Relaxed structures: Pm-3m TmAu(110) on Pnma SrCaGe(100)

5 cells of TmAu(110) on 2 of SrCaGe(100), with [1-10] along [010]; the film is strained by +3.9% and −0.8% in the plane and −1.7% along its normal. The learned potential PET-MAD placed the film on the substrate, for up to three pairs of terminations. DFT then relaxed up to 6 Å on each side of the interface, with the rest of the substrate held and the rest of the film rigid, and the same atoms of each slab alone.

The interface (25 Au, 24 Ca, 24 Ge, 24 Sr and 25 Tm atoms), relaxed in r2SCAN+rVV10:
122
Lattice="4.9227 0 0 0 18.2311 0 0 0 50.4" pbc="T T F"
Sr 1.231 7.435 7.32
Sr 1.231 16.55 7.32
Ca 1.227 3.66 7.963
Ca 1.227 12.776 7.963
Ge 3.691 5.596 8.546
Ge 3.691 14.712 8.546
Ge 1.231 0.964 9.161
Ge 1.231 10.079 9.161
Ca 3.695 8.568 9.726
Ca 3.695 17.683 9.726
Sr 3.694 2.925 10.681
Sr 3.694 12.04 10.681
Sr 1.232 6.218 11.063
Sr 1.232 15.334 11.063
Ca 1.23 0.674 12.144
Ca 1.23 9.789 12.144
Ge 3.692 8.149 12.769
Ge 3.692 17.264 12.769
Ge 1.231 3.591 13.041
Ge 1.231 12.706 13.041
Ca 3.692 5.234 13.733
Ca 3.692 14.35 13.733
Sr 3.692 1.632 14.753
Sr 3.692 10.747 14.753
Sr 1.231 7.484 15.102
Sr 1.231 16.599 15.102
Ca 1.231 3.881 16.122
Ca 1.231 12.997 16.122
Ge 3.692 5.525 16.813
Ge 3.692 14.64 16.813
Ge 1.231 0.967 17.086
Ge 1.231 10.082 17.086
Ca 3.692 8.439 17.777
Ca 3.692 17.555 17.777
Sr 3.692 2.926 18.798
Sr 3.692 12.042 18.798
Sr 1.231 6.189 19.146
Sr 1.231 15.305 19.146
Ca 1.231 0.677 20.167
Ca 1.231 9.792 20.167
Ge 3.692 8.149 20.858
Ge 3.692 17.264 20.858
Ge 1.231 3.591 21.13
Ge 1.231 12.706 21.13
Ca 3.692 5.234 21.822
Ca 3.692 14.35 21.822
Sr 3.692 1.632 22.842
Sr 3.692 10.747 22.842
Sr 1.231 7.484 23.191
Sr 1.231 16.599 23.191
Ca 1.231 3.881 24.211
Ca 1.231 12.997 24.211
Ge 3.692 5.525 24.902
Ge 3.692 14.64 24.902
Ge 1.231 0.967 25.175
Ge 1.231 10.082 25.175
Ca 3.692 8.414 25.835
Ca 3.692 17.518 25.789
Sr 3.692 2.914 26.835
Sr 3.692 12.037 26.882
Sr 1.231 6.124 27.358
Sr 1.23 15.236 27.414
Ca 1.23 0.528 28.191
Ca 1.23 9.621 28.316
Ge 3.692 17.248 28.706
Ge 3.691 8.076 28.774
Ge 1.23 3.523 29.443
Ge 1.23 12.732 29.682
Ca 3.692 5.425 30.171
Ca 3.692 14.753 30.282
Sr 3.692 1.676 30.398
Sr 3.692 10.822 30.543
Tm 1.231 3.402 32.677
Tm 1.231 7.043 32.766
Tm 1.231 14.085 32.761
Tm 1.231 17.785 32.826
Au 3.692 5.173 33.097
Au 3.692 8.83 33.114
Tm 1.231 10.617 33.079
Au 3.692 15.976 33.072
Au 3.692 12.424 33.232
Au 3.693 1.437 33.282
Au 1.231 5.148 35.152
Au 1.231 16.028 35.19
Au 1.231 1.487 35.267
Au 1.231 8.678 35.312
Tm 3.693 3.341 35.368
Tm 3.693 6.934 35.361
Tm 3.693 10.562 35.429
Au 1.231 12.492 35.356
Tm 3.693 14.279 35.385
Tm 3.693 17.84 35.392
Au 3.693 1.475 37.767
Tm 1.232 3.298 37.767
Au 3.693 5.122 37.767
Tm 1.232 6.945 37.767
Au 3.693 8.768 37.767
Tm 1.232 10.591 37.767
Au 3.693 12.414 37.767
Tm 1.232 14.237 37.767
Au 3.693 16.06 37.767
Tm 1.232 17.883 37.767
Tm 3.689 3.302 40.284
Tm 3.689 6.948 40.284
Tm 3.689 10.595 40.284
Tm 3.689 14.241 40.284
Tm 3.689 17.887 40.284
Au 1.229 1.48 40.481
Au 1.229 5.126 40.481
Au 1.229 8.772 40.481
Au 1.229 12.419 40.481
Au 1.229 16.065 40.481
Au 3.686 1.483 42.61
Au 3.686 5.129 42.61
Au 3.686 8.776 42.61
Au 3.686 12.422 42.61
Au 3.686 16.068 42.61
Tm 1.226 3.307 42.925
Tm 1.226 6.953 42.925
Tm 1.226 10.6 42.925
Tm 1.226 14.246 42.925
Tm 1.226 17.892 42.925

The strained slab of Pm-3m TmAu(110) alone (25 Au and 25 Tm atoms), relaxed in r2SCAN+rVV10:
50
Lattice="4.9227 0 0 0 18.2311 0 0 0 24" pbc="T T F"
Tm 1.233 3.3 7.114
Tm 1.233 6.946 7.113
Tm 1.233 10.593 7.113
Tm 1.233 14.239 7.113
Tm 1.233 17.885 7.113
Au 3.694 1.477 7.357
Au 3.694 5.123 7.356
Au 3.694 8.77 7.356
Au 3.694 12.416 7.357
Au 3.694 16.062 7.356
Au 1.233 1.477 9.492
Au 1.233 5.125 9.492
Au 1.233 8.768 9.491
Au 1.233 12.416 9.494
Au 1.233 16.062 9.491
Tm 3.695 3.3 9.588
Tm 3.695 6.947 9.587
Tm 3.695 10.592 9.588
Tm 3.695 14.239 9.587
Tm 3.695 17.885 9.587
Au 3.697 1.475 11.988
Tm 1.235 3.298 11.988
Au 3.697 5.121 11.988
Tm 1.235 6.944 11.988
Au 3.697 8.768 11.988
Tm 1.235 10.591 11.988
Au 3.697 12.414 11.988
Tm 1.235 14.237 11.988
Au 3.697 16.06 11.988
Tm 1.235 17.883 11.988
Tm 3.693 3.302 14.505
Tm 3.693 6.948 14.505
Tm 3.693 10.594 14.505
Tm 3.693 14.241 14.505
Tm 3.693 17.887 14.505
Au 1.232 1.48 14.702
Au 1.232 5.126 14.702
Au 1.232 8.772 14.702
Au 1.232 12.418 14.702
Au 1.232 16.064 14.702
Au 3.69 1.483 16.831
Au 3.69 5.129 16.831
Au 3.69 8.775 16.831
Au 3.69 12.422 16.831
Au 3.69 16.068 16.831
Tm 1.23 3.307 17.146
Tm 1.23 6.953 17.146
Tm 1.23 10.6 17.146
Tm 1.23 14.246 17.146
Tm 1.23 17.892 17.146
